Relaxed crystal structures

Ag2HgSnTe3S (Cm), relaxed in HSE06+D3:
{"group": "Cm", "cell": {"a": 8.604, "b": 8.835, "c": 7.556, "beta": 124.39}, "sites": [["Ag", "4b", 0, 0.2195, 0], ["Hg", "2a", 0.5191, 0, 0.4674], ["Sn", "2a", 0.022, 0, 0.4652], ["Te", "2a", 0.634, 0, 0.1905], ["Te", "4b", 0.1194, 0.2455, 0.7277], ["S", "2a", 0.143, 0, 0.2448]]}

CuInTeS (I212121), relaxed in HSE06+D3:
{"group": "I2_12_12_1", "cell": {"a": 5.807, "b": 5.824, "c": 11.626}, "sites": [["Cu", "4c", 0, 0.25, 0.1513], ["In", "4c", 0, 0.25, 0.6335], ["Te", "4b", 0.25, 0.4578, 0], ["S", "4a", 0.2373, 0, 0.25]]}

Pb3SnTe4 (P4/mmm), relaxed in HSE06+D3:
{"group": "P4/mmm", "cell": {"a": 4.489, "c": 12.707}, "sites": [["Pb", "1a", 0, 0, 0], ["Pb", "2h", 0.5, 0.5, 0.2508], ["Sn", "1b", 0, 0, 0.5], ["Te", "1c", 0.5, 0.5, 0], ["Te", "1d", 0.5, 0.5, 0.5], ["Te", "2g", 0, 0, 0.2536]]}

RbBiZnTe3 (Cmcm), relaxed in HSE06+D3:
{"group": "Cmcm", "cell": {"a": 4.377, "b": 15.349, "c": 11.552}, "sites": [["Rb", "4c", 0, 0.2552, 0.25], ["Bi", "4a", 0, 0, 0], ["Zn", "4c", 0, 0.5459, 0.25], ["Te", "4c", 0, 0.9381, 0.25], ["Te", "8f", 0, 0.3636, 0.5548]]}

Cu2CdGeTe3S (Cm), relaxed in HSE06+D3:
{"group": "Cm", "cell": {"a": 8.351, "b": 8.431, "c": 7.011, "beta": 125.54}, "sites": [["Cu", "4b", 0, 0.2237, 0], ["Cd", "2a", 0.4737, 0, 0.4564], ["Ge", "2a", 0.0068, 0, 0.4665], ["Te", "2a", 0.6269, 0, 0.1907], ["Te", "4b", 0.1284, 0.2368, 0.7473], ["S", "2a", 0.0988, 0, 0.2203]]}

Pb3SnTe4 (R-3m), relaxed in HSE06+D3:
{"group": "R-3m", "cell": {"a": 4.493, "c": 44.036}, "sites": [["Sn", "3a", 0, 0, 0], ["Pb", "3b", 0, 0, 0.5], ["Pb", "6c", 0, 0, 0.2511], ["Te", "6c", 0, 0, 0.1244], ["Te", "6c", 0, 0, 0.3731]]}
